Relaxed structures: P3121 GeO2(10-11) on I-43m Li3NbO4(110)

3 cells of GeO2(10-11) on 2 of Li3NbO4(110), with [11-2-3] along [1-1-1]; the film is strained by −2.1% and −3.6% in the plane and +1.6% along its normal. The learned potential PET-MAD placed the film on the substrate, for up to three pairs of terminations. DFT then relaxed up to 6 Å on each side of the interface, with the rest of the substrate held and the rest of the film rigid, and the same atoms of each slab alone.

The interface (54 Ge, 72 Li, 24 Nb and 204 O atoms), relaxed in r2SCAN+rVV10:
354
Lattice="7.2394 0 0 2.4131 13.6508 0 0 0 51.2" pbc="T T F"
O 5.405 5.027 6.562
O 2.942 6.767 6.564
O 2.992 11.852 6.562
O 7.768 13.593 6.564
Li 4.503 3.428 6.774
Li 1.738 5.383 6.78
Li 2.09 10.254 6.774
Li 6.565 12.208 6.78
Nb 4.22 5.96 7.58
Nb 9.046 12.786 7.58
O 3.055 4.314 7.799
O 7.881 11.14 7.799
Li 4.36 0.784 8.041
Li 6.528 4.368 8.039
Li 1.947 7.61 8.041
Li 4.115 11.193 8.039
O 0.556 0.782 8.093
O 5.417 2.509 8.07
O 7.804 5.939 8.072
O 5.383 7.607 8.093
O 3.004 9.335 8.07
O 5.39 12.765 8.072
Li 1.964 2.77 8.233
Li 6.79 9.596 8.233
O 5.59 0.005 9.406
O 2.963 1.64 9.376
Nb 6.552 1.913 9.417
O 7.802 3.337 9.374
Li 4.121 3.368 9.421
Li 1.801 5.006 9.423
O 5.382 5.27 9.406
O 3.177 6.83 9.406
Nb 6.862 6.813 9.416
O 7.79 8.466 9.376
Nb 4.139 8.739 9.417
O 5.389 10.163 9.374
Li 8.948 10.193 9.421
Li 6.628 11.832 9.423
O 2.969 12.095 9.406
Nb 4.449 13.638 9.416
O 0.553 0.779 10.773
O 3.07 4.341 10.846
O 5.379 7.604 10.773
O 7.896 11.166 10.846
O 5.502 2.503 10.858
Li 1.899 2.685 10.865
O 7.767 6.02 10.859
O 3.089 9.328 10.858
Li 6.725 9.51 10.865
O 5.354 12.845 10.859
Li 4.178 0.93 11.047
Li 6.723 4.251 11.048
Li 1.764 7.756 11.047
Li 4.309 11.076 11.048
Nb 4.149 5.869 11.065
Nb 8.976 12.694 11.065
Li 4.315 3.306 12.273
Li 1.679 5.17 12.273
O 5.393 5.163 12.286
O 3.07 6.805 12.286
Li 1.901 10.132 12.273
O 2.979 11.988 12.286
Li 6.505 11.995 12.273
O 7.896 13.63 12.286
O 2.979 1.75 12.437
Li 6.505 1.757 12.449
O 0.657 3.392 12.437
Li 6.728 6.719 12.449
Li 4.092 8.583 12.449
O 7.806 8.575 12.437
O 5.483 10.218 12.437
Li 4.315 13.544 12.449
Nb 1.733 2.45 13.65
Nb 6.559 9.276 13.65
Li 4.315 0.83 13.703
Li 6.584 4.345 13.703
Li 1.901 7.656 13.703
Li 4.171 11.17 13.703
O 0.657 0.929 13.859
O 5.36 2.591 13.894
O 7.896 5.917 13.894
Li 4.315 6.102 13.887
O 5.483 7.754 13.859
O 2.947 9.417 13.894
O 5.483 12.742 13.894
Li 9.141 12.927 13.887
O 2.963 4.191 13.969
O 7.79 11.016 13.969
Li 6.584 1.549 15.317
O 2.963 1.856 15.317
O 0.762 3.413 15.317
Nb 4.455 3.413 15.317
O 5.36 5.055 15.317
Nb 1.733 5.338 15.317
O 2.979 6.738 15.317
Li 6.505 6.724 15.317
Li 4.171 8.374 15.317
O 7.79 8.682 15.317
Nb 2.042 10.238 15.317
O 5.589 10.238 15.317
O 2.947 11.881 15.317
Nb 6.559 12.163 15.317
Li 4.092 13.549 15.317
O 7.806 13.564 15.317
O 5.36 2.591 16.739
O 2.963 4.191 16.664
O 7.896 5.917 16.739
Li 4.315 6.102 16.746
O 2.947 9.417 16.739
O 7.79 11.016 16.664
O 5.483 12.742 16.739
Li 9.141 12.927 16.746
O 0.657 0.929 16.774
O 5.483 7.754 16.774
Li 4.315 0.83 16.931
Li 6.584 4.345 16.931
Li 1.901 7.656 16.931
Li 4.171 11.17 16.931
Nb 1.733 2.45 16.983
Nb 6.559 9.276 16.983
O 2.979 1.75 18.197
Li 6.505 1.757 18.184
O 0.657 3.392 18.197
Li 6.728 6.719 18.184
Li 4.092 8.583 18.184
O 7.806 8.575 18.197
O 5.483 10.218 18.197
Li 4.315 13.544 18.184
O 5.393 5.163 18.347
O 3.07 6.805 18.347
O 2.979 11.988 18.347
O 7.896 13.63 18.347
Li 4.315 3.306 18.36
Li 1.679 5.17 18.36
Li 1.901 10.132 18.36
Li 6.505 11.995 18.36
Nb 8.983 12.722 19.549
Li 4.19 0.976 19.625
Li 6.734 4.215 19.625
Nb 4.155 5.857 19.554
Li 1.736 7.744 19.556
Li 4.337 11.1 19.578
O 3.076 9.334 19.734
Li 1.972 2.728 19.847
O 3.086 4.336 19.811
O 7.747 6.009 19.761
O 5.331 7.623 19.82
Li 6.728 9.521 19.796
O 7.912 11.192 19.777
O 5.328 12.832 19.823
O 0.56 0.728 19.93
O 5.572 2.464 19.875
Li 8.895 10.076 21.129
O 3.09 1.621 21.236
O 0.634 3.37 21.247
O 5.354 5.325 21.225
O 3.129 6.814 21.218
Nb 6.82 6.796 21.188
O 7.721 8.482 21.178
Nb 4.152 8.79 21.185
Li 6.565 11.8 21.232
Nb 2.106 0.069 21.298
Nb 6.684 1.986 21.338
Li 1.78 4.917 21.332
O 5.378 10.198 21.27
O 2.965 12.001 21.312
O 8.03 13.568 21.319
Li 4.149 3.34 21.353
Li 1.863 7.716 22.35
O 5.344 7.656 22.476
O 2.941 9.337 22.474
O 0.57 0.678 22.553
Li 4.383 0.855 22.633
O 7.83 6.119 22.585
O 5.434 12.802 22.631
O 5.534 2.483 22.711
Li 6.669 9.309 22.723
Li 4.259 11.111 22.653
O 7.809 11.208 22.715
Nb 9.038 12.561 22.786
O 3.318 4.328 22.91
Nb 4.036 6.072 22.912
Li 7.06 4.647 23.434
O 2.879 6.992 23.897
Li 4.82 3.552 24.013
O 5.548 0.05 24.116
Li 2.148 3.329 24.141
Li 1.869 9.746 24.089
O 2.899 11.545 24.109
O 5.421 5.469 24.307
Li 8.172 6.966 24.313
Li 6.433 12.296 24.281
O 7.432 8.746 24.475
O 0.869 4.326 24.924
O 5.108 10.053 25.154
Ge 6.098 0.987 25.494
O 4.94 12.591 25.463
O 0.569 1.144 25.621
Ge 3.748 11.101 25.613
O 2.997 1.906 25.672
O 7.522 11.196 25.747
O 5.51 2.624 25.774
Ge 6.703 9.602 25.766
Ge 5.025 5.743 26.006
O 2.647 9.508 26.03
O 1.469 6.805 26.1
Ge 2.06 0.444 26.171
O 3.73 4.552 26.248
Ge 8.077 5.17 26.388
O 4.412 7.323 26.361
Ge 4.019 2.892 26.729
Ge 2.766 7.87 26.66
O 5.41 0.073 26.807
O 2.878 12.035 26.873
O 6.429 5.479 26.979
Ge 8.37 12.063 26.992
O 6.787 9.073 27.445
O 2.621 0.324 27.796
O 1.507 4.397 27.813
O 2.466 7.486 28.364
O 4.004 2.709 28.456
O 7.877 11.718 28.614
O 6.452 0.701 29.231
O 4.704 5.309 29.231
Ge 6.475 9.207 29.167
O 3.11 9.937 29.238
Ge 0.881 4.644 29.427
Ge 2.43 0.202 29.496
O 5.315 7.98 29.666
O 5.75 10.698 29.735
O 6.877 3.447 29.751
Ge 3.856 3.889 29.773
Ge 2.288 8.486 29.759
Ge 7.895 13.007 29.795
O 7.39 6.158 29.865
O 3.72 12.588 29.901
O 1.766 1.706 30.053
O 7.9 8.991 30.135
Ge 5.677 6.366 30.216
Ge 4.096 10.931 30.247
Ge 7.274 1.836 30.258
O 6.359 13.645 30.299
O 2.317 4.451 30.384
O 4.513 3.111 31.186
O 2.905 7.661 31.186
O 8.535 12.212 31.186
O 6.915 1.394 31.893
O 5.306 5.944 31.893
O 3.697 10.495 31.893
O 7.868 3.851 32.689
O 6.259 8.401 32.689
O 4.65 12.951 32.689
Ge 4.01 3.214 32.858
Ge 2.401 7.764 32.858
Ge 8.032 12.315 32.858
O 2.825 1.975 33.196
O 1.216 6.525 33.196
O 6.847 11.075 33.196
Ge 6.972 2.468 33.265
Ge 5.363 7.019 33.265
Ge 3.755 11.569 33.265
O 4.899 0.163 33.368
O 3.29 4.713 33.368
O 1.681 9.263 33.368
Ge 3.191 0.351 33.691
Ge 1.583 4.902 33.691
Ge 7.213 9.452 33.691
O 5.429 3.034 33.84
O 3.82 7.584 33.84
O 2.211 12.135 33.84
O 0.415 1.662 34.647
O 6.046 6.213 34.647
O 4.437 10.763 34.647
O 1.208 4.496 35.354
O 6.839 9.046 35.354
O 5.23 13.596 35.354
O 3.77 2.402 36.15
O 2.161 6.952 36.15
O 7.792 11.502 36.15
Ge 7.151 1.765 36.319
Ge 5.543 6.315 36.319
Ge 3.934 10.866 36.319
O 5.966 0.526 36.657
Ge 2.874 1.02 36.726
O 4.357 5.076 36.657
Ge 1.265 5.57 36.726
O 2.749 9.626 36.657
Ge 6.896 10.12 36.726
O 6.431 3.264 36.829
O 4.822 7.814 36.829
O 3.214 12.364 36.829
Ge 4.724 3.453 37.152
Ge 3.115 8.003 37.152
Ge 8.746 12.553 37.152
O 1.331 1.585 37.302
O 6.961 6.136 37.302
O 5.353 10.686 37.302
O 3.557 0.213 38.108
O 1.948 4.764 38.108
O 7.579 9.314 38.108
O 4.35 3.047 38.815
O 2.741 7.597 38.815
O 8.372 12.147 38.815
O 6.911 0.953 39.611
O 5.302 5.503 39.611
O 3.694 10.054 39.611
Ge 3.054 0.292 39.777
Ge 1.446 4.842 39.777
Ge 7.076 9.392 39.777
O 7.496 3.613 40.14
O 5.887 8.163 40.14
O 4.278 12.713 40.14
Ge 4.437 4.112 40.214
Ge 2.828 8.663 40.214
Ge 8.459 13.213 40.214
O 2.326 1.791 40.27
O 7.957 6.342 40.27
O 6.348 10.892 40.27
Ge 0.624 1.984 40.62
Ge 6.255 6.535 40.62
Ge 4.646 11.085 40.62
O 4.47 0.083 40.757
O 2.862 4.633 40.757
O 8.492 9.183 40.757
O 5.204 3.474 41.64
O 3.595 8.024 41.64
O 9.226 12.574 41.64
O 7.42 1.411 42.211
O 5.811 5.961 42.211
O 4.203 10.511 42.211
O 3.62 1.967 42.952
O 2.011 6.517 42.952
O 7.642 11.067 42.952
O 1.154 3.698 43.081
O 6.785 8.248 43.081
O 5.176 12.799 43.081
Ge 4.646 3.334 43.308
Ge 3.037 7.884 43.308
Ge 8.668 12.434 43.308
Ge 0.472 2.216 43.728
Ge 6.102 6.766 43.728
Ge 4.494 11.317 43.728
Ge 3.37 0.548 43.842
Ge 1.761 5.098 43.842
Ge 7.392 9.648 43.842
O 3.548 4.518 44.126
O 1.939 9.068 44.126
O 7.569 13.618 44.126
O 6.08 2.813 44.273
O 4.471 7.363 44.273
O 2.863 11.914 44.273
O 1.691 1.245 44.626
O 7.322 5.796 44.626
O 5.713 10.346 44.626

The strained slab of P3121 GeO2(10-11) alone (54 Ge and 108 O atoms), relaxed in r2SCAN+rVV10:
162
Lattice="7.2394 0 0 2.4131 13.6508 0 0 0 33.6" pbc="T T F"
O 0.741 3.29 7.393
O 6.128 7.977 7.381
O 3.862 2.304 7.824
O 4.815 4.925 7.822
O 7.435 10.718 7.751
O 2.076 5.941 7.855
O 6.31 12.984 7.867
O 6.165 0.439 7.957
Ge 7.286 1.752 8.247
Ge 5.569 6.499 8.259
O 2.298 8.849 8.324
Ge 6.339 9.508 8.308
Ge 0.923 4.691 8.448
Ge 3.249 0.806 8.521
O 2.459 11.776 8.539
Ge 7.921 12.37 8.507
O 1.503 0.907 8.662
Ge 4.747 3.442 8.818
O 4.814 10.293 8.767
Ge 2.625 7.217 8.906
Ge 3.106 10.261 8.955
O 6.96 5.849 9.055
O 4.341 7.265 9.21
O 6.352 2.868 9.271
O 7.011 8.921 9.834
O 1.572 4.29 10.01
O 3.61 0.525 10.213
O 3.898 3.198 10.331
O 7.764 12.047 10.309
O 2.074 7.203 10.566
O 3.11 9.896 11.05
O 6.346 0.801 11.227
O 4.811 5.442 11.228
Ge 6.53 9.286 11.452
Ge 2.592 0.255 11.584
Ge 0.944 4.725 11.578
O 3.776 12.614 11.622
Ge 7.825 13.05 11.741
Ge 3.904 4.067 11.821
Ge 2.198 8.432 11.77
O 5.756 10.786 11.839
O 1.747 1.724 11.948
O 5.333 8.114 11.936
O 6.932 3.566 11.967
O 7.455 6.254 12.016
Ge 7.259 1.878 12.222
Ge 4.068 10.999 12.198
Ge 5.745 6.459 12.254
O 8.005 9.2 12.382
O 2.403 4.636 12.519
O 6.351 13.506 12.622
O 4.53 3.119 13.149
O 2.921 7.669 13.149
O 8.552 12.219 13.149
O 6.932 1.402 13.856
O 5.323 5.952 13.856
O 3.714 10.502 13.856
O 7.884 3.858 14.652
O 6.276 8.409 14.652
O 4.667 12.959 14.652
Ge 4.027 3.222 14.821
Ge 2.418 7.772 14.821
Ge 8.049 12.322 14.821
O 2.842 1.982 15.159
Ge 6.989 2.476 15.228
O 1.233 6.533 15.159
Ge 5.38 7.026 15.228
O 6.863 11.083 15.159
Ge 3.771 11.577 15.228
O 4.915 0.17 15.331
O 3.307 4.721 15.331
O 1.698 9.271 15.331
Ge 3.208 0.359 15.654
Ge 1.599 4.91 15.654
Ge 7.23 9.46 15.654
O 5.445 3.042 15.804
O 3.837 7.592 15.804
O 2.228 12.142 15.804
O 0.432 1.67 16.61
O 6.063 6.22 16.61
O 4.454 10.771 16.61
O 1.225 4.503 17.317
O 6.856 9.054 17.317
O 5.247 13.604 17.317
O 3.786 2.41 18.113
O 2.178 6.96 18.113
O 7.808 11.51 18.113
Ge 7.168 1.773 18.282
Ge 5.559 6.323 18.282
Ge 3.951 10.873 18.282
O 5.983 0.533 18.62
O 4.374 5.084 18.62
O 2.765 9.634 18.62
Ge 2.891 1.027 18.689
Ge 1.282 5.577 18.689
Ge 6.913 10.128 18.689
O 6.448 3.272 18.792
O 4.839 7.822 18.792
O 3.231 12.372 18.792
Ge 4.741 3.461 19.115
Ge 3.132 8.011 19.115
Ge 8.763 12.561 19.115
O 1.347 1.593 19.265
O 6.978 6.143 19.265
O 5.369 10.693 19.265
O 3.574 0.221 20.071
O 1.965 4.771 20.071
O 7.596 9.322 20.071
O 4.366 3.054 20.778
O 2.758 7.605 20.778
O 8.388 12.155 20.778
O 6.928 0.961 21.574
O 5.319 5.511 21.574
O 3.71 10.061 21.574
Ge 3.071 0.299 21.74
Ge 1.462 4.85 21.74
Ge 7.093 9.4 21.74
O 7.512 3.62 22.104
O 5.904 8.171 22.104
O 4.295 12.721 22.104
O 2.343 1.799 22.233
Ge 4.454 4.12 22.177
O 7.974 6.349 22.233
Ge 2.845 8.67 22.177
O 6.365 10.9 22.233
Ge 8.476 13.221 22.177
Ge 0.641 1.992 22.583
Ge 6.272 6.542 22.583
Ge 4.663 11.092 22.583
O 4.487 0.09 22.72
O 2.878 4.641 22.72
O 8.509 9.191 22.72
O 5.221 3.482 23.603
O 3.612 8.032 23.603
O 9.243 12.582 23.603
O 7.437 1.419 24.175
O 5.828 5.969 24.175
O 4.219 10.519 24.175
O 3.637 1.974 24.916
O 2.028 6.524 24.916
O 7.658 11.075 24.916
O 1.171 3.706 25.044
O 6.802 8.256 25.044
O 5.193 12.806 25.044
Ge 4.663 3.342 25.272
Ge 3.054 7.892 25.272
Ge 8.685 12.442 25.272
Ge 0.489 2.224 25.692
Ge 6.119 6.774 25.692
Ge 4.511 11.324 25.692
Ge 3.387 0.555 25.805
Ge 1.778 5.106 25.805
Ge 7.409 9.656 25.805
O 3.564 4.525 26.09
O 1.956 9.076 26.09
O 7.586 13.626 26.09
O 6.097 2.821 26.236
O 4.488 7.371 26.236
O 2.88 11.921 26.236
O 1.708 1.253 26.589
O 7.339 5.803 26.589
O 5.73 10.354 26.589

The interface (54 Ge, 72 Li, 24 Nb and 204 O atoms), relaxed in r2SCAN+rVV10:
354
Lattice="7.2394 0 0 2.4131 13.6508 0 0 0 51.2" pbc="T T F"
O 5.431 4.888 6.619
O 3.216 6.815 6.572
O 3.018 11.713 6.619
O 8.043 13.641 6.572
Li 6.671 1.458 6.719
Li 4.258 8.284 6.719
Li 4.472 3.32 6.833
Li 2.059 10.146 6.833
Nb 4.211 5.742 7.666
Nb 9.037 12.568 7.666
Li 4.392 0.556 7.966
O 5.565 2.392 7.969
O 3.159 4.171 7.956
Li 6.696 4.406 7.992
Li 1.978 7.381 7.966
O 3.152 9.217 7.969
O 7.985 10.997 7.956
Li 4.283 11.232 7.992
O 0.609 0.812 8.071
O 7.867 5.96 8.126
O 5.435 7.637 8.071
O 5.453 12.785 8.126
Li 1.978 2.725 8.294
Li 6.804 9.55 8.294
O 2.998 1.633 9.441
O 7.814 3.329 9.417
Li 1.823 4.974 9.396
O 5.427 5.27 9.438
O 3.213 6.784 9.423
Nb 6.899 6.806 9.416
O 7.824 8.459 9.441
O 5.401 10.154 9.417
Li 6.649 11.799 9.396
O 3.014 12.095 9.438
Nb 4.486 13.632 9.416
O 8.039 13.609 9.423
Nb 6.59 1.885 9.48
Li 4.117 3.282 9.502
Nb 4.177 8.711 9.48
Li 8.943 10.108 9.502
O 0.531 0.796 10.798
O 5.476 2.506 10.848
O 5.357 7.622 10.798
O 3.063 9.332 10.848
Li 1.913 2.681 10.904
O 3.077 4.331 10.896
O 7.766 6.028 10.902
Li 6.739 9.507 10.904
O 7.904 11.157 10.896
O 5.353 12.853 10.902
Li 4.148 0.908 11.072
Li 6.739 4.287 11.056
Nb 4.143 5.862 11.095
Li 1.735 7.734 11.072
Li 4.326 11.112 11.056
Nb 8.97 12.687 11.095
Li 4.315 3.306 12.302
Li 1.679 5.17 12.302
O 5.393 5.163 12.315
O 3.07 6.805 12.315
Li 1.901 10.132 12.302
O 2.979 11.988 12.315
Li 6.505 11.995 12.302
O 7.896 13.63 12.315
O 2.979 1.75 12.465
Li 6.505 1.757 12.478
O 0.657 3.392 12.465
Li 6.728 6.719 12.478
Li 4.092 8.583 12.478
O 7.806 8.575 12.465
O 5.483 10.218 12.465
Li 4.315 13.544 12.478
Li 4.315 0.83 13.731
Nb 1.733 2.45 13.679
Li 6.584 4.345 13.731
Li 1.901 7.656 13.731
Nb 6.559 9.276 13.679
Li 4.171 11.17 13.731
O 0.657 0.929 13.888
O 5.36 2.591 13.923
O 7.896 5.917 13.923
Li 4.315 6.102 13.916
O 5.483 7.754 13.888
O 2.947 9.417 13.923
O 5.483 12.742 13.923
Li 9.141 12.927 13.916
O 2.963 4.191 13.998
O 7.79 11.016 13.998
Li 6.584 1.549 15.345
O 2.963 1.856 15.345
O 0.762 3.413 15.345
Nb 4.455 3.413 15.345
O 5.36 5.055 15.345
Nb 1.733 5.338 15.345
O 2.979 6.738 15.345
Li 6.505 6.724 15.345
Li 4.171 8.374 15.345
O 7.79 8.682 15.345
Nb 2.042 10.238 15.345
O 5.589 10.238 15.345
O 2.947 11.881 15.345
Nb 6.559 12.163 15.345
Li 4.092 13.549 15.345
O 7.806 13.564 15.345
O 2.963 4.191 16.693
O 7.79 11.016 16.693
O 0.657 0.929 16.803
O 5.36 2.591 16.768
O 7.896 5.917 16.768
Li 4.315 6.102 16.775
O 5.483 7.754 16.803
O 2.947 9.417 16.768
O 5.483 12.742 16.768
Li 9.141 12.927 16.775
Li 4.315 0.83 16.96
Nb 1.733 2.45 17.012
Li 6.584 4.345 16.96
Li 1.901 7.656 16.96
Nb 6.559 9.276 17.012
Li 4.171 11.17 16.96
O 2.979 1.75 18.226
Li 6.505 1.757 18.213
O 0.657 3.392 18.226
Li 6.728 6.719 18.213
Li 4.092 8.583 18.213
O 7.806 8.575 18.226
O 5.483 10.218 18.226
Li 4.315 13.544 18.213
Li 4.315 3.306 18.389
Li 1.679 5.17 18.389
O 5.393 5.163 18.376
O 3.07 6.805 18.376
Li 1.901 10.132 18.389
O 2.979 11.988 18.376
Li 6.505 11.995 18.389
O 7.896 13.63 18.376
Li 4.166 0.927 19.626
Nb 4.153 5.865 19.572
Li 1.727 7.744 19.613
Nb 8.976 12.708 19.589
Li 6.711 4.249 19.689
Li 4.32 11.121 19.693
Li 1.902 2.681 19.832
O 3.082 4.33 19.78
O 7.775 6.014 19.791
Li 6.72 9.51 19.815
O 7.918 11.164 19.801
O 5.371 12.85 19.833
O 0.541 0.771 19.922
O 5.511 2.482 19.89
O 5.32 7.615 19.905
O 3.063 9.306 19.879
O 2.994 1.678 21.236
Li 4.12 3.244 21.163
Li 1.777 4.942 21.237
O 5.444 5.246 21.198
O 7.768 8.458 21.244
Li 8.906 10.018 21.172
O 3.035 12.059 21.243
Nb 2.133 0.042 21.319
Nb 6.611 1.883 21.303
O 3.191 6.697 21.298
Nb 6.895 6.784 21.273
Nb 4.176 8.749 21.289
O 5.404 10.149 21.341
Li 6.63 11.816 21.302
O 8.06 13.564 21.325
O 0.605 3.298 21.357
Li 6.738 9.467 22.547
O 0.658 0.749 22.591
O 7.893 5.994 22.582
O 5.411 7.573 22.565
O 3.251 4.151 22.682
O 3.034 9.077 22.738
O 7.957 11.014 22.698
O 5.529 12.891 22.654
O 5.561 2.309 22.798
Li 1.917 2.785 22.773
Nb 4.186 5.743 22.828
Li 1.965 7.391 22.764
Nb 9.179 12.413 22.856
Li 4.502 0.572 22.967
Li 7.194 4.428 23.303
Li 4.81 11.466 23.567
Li 4.41 3.232 23.923
O 3.272 6.682 24.045
Li 1.878 9.964 24.044
Li 7.111 1.844 24.115
Li 4.277 8.199 24.09
O 2.954 11.532 24.066
O 5.961 0 24.204
O 5.502 4.931 24.166
O 0.952 3.379 24.608
O 5.542 8.938 25.182
O 5.184 11.5 25.417
O 3.509 0.78 25.672
Ge 6.492 0.054 25.872
O 4.09 3.505 25.942
Ge 5.26 4.871 25.915
O 1.742 5.867 25.885
O 7.992 9.853 25.86
O 0.972 0.217 25.959
Ge 1.075 4.239 26.102
O 3.085 8.597 26.155
Ge 4.913 13.049 26.2
Ge 4.319 10.008 26.257
O 6.039 1.669 26.373
O 4.63 6.347 26.532
Ge 6.646 8.939 26.562
Ge 4.333 1.931 26.724
Ge 2.954 6.881 26.655
O 7.994 12.51 26.703
O 6.702 4.553 26.782
O 3.159 11.151 26.949
Ge 8.698 10.955 27.034
O 1.737 3.418 27.541
O 5.478 9.794 27.572
O 7.311 7.829 27.724
O 5.468 12.786 27.809
O 2.589 6.438 28.33
O 4.058 1.7 28.416
O 8.127 10.588 28.624
Ge 1.14 3.523 29.196
O 4.974 4.171 29.224
O 9.123 13.208 29.218
O 3.465 8.793 29.251
Ge 6.828 8.049 29.442
Ge 5.146 12.709 29.491
O 7.181 2.286 29.595
O 7.643 5.007 29.745
Ge 4.095 2.779 29.797
O 5.6 6.844 29.773
Ge 2.603 7.373 29.786
Ge 8.155 11.873 29.823
O 4.043 11.424 29.871
O 2.037 0.551 30.034
O 6.172 9.511 30.134
Ge 0.31 0.708 30.237
Ge 5.966 5.201 30.216
O 2.517 3.347 30.254
Ge 4.456 9.786 30.268
O 6.642 12.536 30.346
O 8.27 7.85 30.365
O 4.798 1.959 31.182
O 3.189 6.51 31.182
O 8.82 11.06 31.182
O 7.2 0.242 31.889
O 5.591 4.793 31.889
O 3.982 9.343 31.889
O 0.913 2.699 32.685
O 6.543 7.249 32.685
O 4.935 11.8 32.685
Ge 4.295 2.062 32.854
Ge 2.686 6.612 32.854
Ge 8.316 11.163 32.854
O 3.109 0.823 33.191
O 1.501 5.373 33.191
O 7.131 9.923 33.191
Ge 7.257 1.317 33.261
Ge 5.648 5.867 33.261
Ge 4.039 10.417 33.261
O 3.574 3.561 33.364
O 1.966 8.111 33.364
O 7.596 12.662 33.364
Ge 1.867 3.75 33.687
Ge 7.498 8.3 33.687
Ge 5.889 12.851 33.687
O 5.713 1.882 33.836
O 4.105 6.433 33.836
O 2.496 10.983 33.836
O 0.7 0.51 34.643
O 6.331 5.061 34.643
O 4.722 9.611 34.643
O 1.493 3.344 35.35
O 7.124 7.894 35.35
O 5.515 12.444 35.35
O 4.054 1.25 36.146
O 2.446 5.8 36.146
O 8.076 10.351 36.146
Ge 0.196 0.613 36.315
Ge 5.827 5.163 36.315
Ge 4.218 9.714 36.315
O 4.642 3.924 36.653
Ge 1.55 4.418 36.722
O 3.033 8.475 36.653
Ge 7.181 8.968 36.722
O 8.664 13.025 36.653
Ge 5.572 13.518 36.722
O 6.716 2.112 36.825
O 5.107 6.662 36.825
O 3.498 11.213 36.825
Ge 5.009 2.301 37.148
Ge 3.4 6.851 37.148
Ge 9.031 11.402 37.148
O 1.615 0.433 37.297
O 7.246 4.984 37.297
O 5.637 9.534 37.297
O 2.233 3.612 38.104
O 7.864 8.162 38.104
O 6.255 12.712 38.104
O 4.634 1.895 38.811
O 3.026 6.445 38.811
O 8.656 10.995 38.811
O 5.587 4.351 39.607
O 3.978 8.902 39.607
O 9.609 13.452 39.607
Ge 1.73 3.69 39.773
Ge 7.361 8.24 39.773
Ge 5.752 12.791 39.773
O 0.541 2.461 40.136
O 6.171 7.011 40.136
O 4.563 11.562 40.136
Ge 4.721 2.961 40.209
Ge 3.113 7.511 40.209
Ge 8.743 12.061 40.209
O 2.611 0.64 40.266
O 1.002 5.19 40.266
O 6.633 9.74 40.266
Ge 0.909 0.833 40.615
Ge 6.539 5.383 40.615
Ge 4.931 9.933 40.615
O 3.146 3.481 40.752
O 1.538 8.031 40.752
O 7.168 12.582 40.752
O 5.489 2.322 41.635
O 3.88 6.872 41.635
O 2.271 11.422 41.635
O 0.465 0.259 42.207
O 6.096 4.809 42.207
O 4.487 9.36 42.207
O 3.905 0.815 42.948
O 2.296 5.365 42.948
O 7.926 9.915 42.948
O 1.439 2.546 43.077
O 7.069 7.097 43.077
O 5.461 11.647 43.077
Ge 4.931 2.182 43.304
Ge 3.322 6.732 43.304
Ge 8.953 11.283 43.304
Ge 0.756 1.064 43.724
Ge 6.387 5.615 43.724
Ge 4.778 10.165 43.724
Ge 2.046 3.946 43.838
Ge 7.677 8.497 43.838
Ge 6.068 13.047 43.838
O 3.832 3.366 44.122
O 2.224 7.916 44.122
O 7.854 12.466 44.122
O 6.365 1.661 44.268
O 4.756 6.212 44.268
O 3.147 10.762 44.268
O 1.976 0.094 44.622
O 7.607 4.644 44.622
O 5.998 9.194 44.622
